Relaxed crystal structures

Sr2Bi3 (Pnna), relaxed in PBE:
{"group": "Pnna", "cell": {"a": 15.686, "b": 6.891, "c": 6.7}, "sites": [["Sr", "4c", 0.25, 0, 0.0599], ["Sr", "4d", 0.0004, 0.25, 0.25], ["Bi", "4d", 0.4308, 0.25, 0.25], ["Bi", "8e", 0.1537, 0.0624, 0.578]]}

Cs2NaYBi2 (Ibam), relaxed in PBE:
{"group": "Ibam", "cell": {"a": 7.772, "b": 17.947, "c": 7.747}, "sites": [["Y", "4a", 0, 0, 0.25], ["Na", "4b", 0.5, 0, 0.25], ["Bi", "8j", 0.2249, 0.0955, 0], ["Cs", "8j", 0.2177, 0.3232, 0]]}

Zr2CoRhBi2 (I-42d), relaxed in PBE:
{"group": "I-42d", "cell": {"a": 6.346, "c": 12.651}, "sites": [["Co", "4a", 0, 0, 0], ["Rh", "4b", 0, 0, 0.5], ["Bi", "8d", 0.2391, 0.25, 0.125], ["Zr", "8d", 0.7537, 0.25, 0.125]]}

Cs3Bi7 (R3), relaxed in PBE:
{"group": "R3", "cell": {"a": 11.078, "c": 15.778}, "sites": [["Bi", "3a", 0, 0, 0.162], ["Bi", "9b", 0.0082, 0.2478, 0.075], ["Bi", "9b", 0.0133, 0.1698, 0.8913], ["Cs", "9b", 0.6003, 0.007, 1.0025]]}

CsBaBi (P4/nmm), relaxed in PBE:
{"group": "P4/nmm", "origin": 2, "cell": {"a": 6.081, "c": 9.165}, "sites": [["Ba", "2a", 0.75, 0.25, 0], ["Bi", "2c", 0.25, 0.25, 0.2034], ["Cs", "2c", 0.25, 0.25, 0.6261]]}
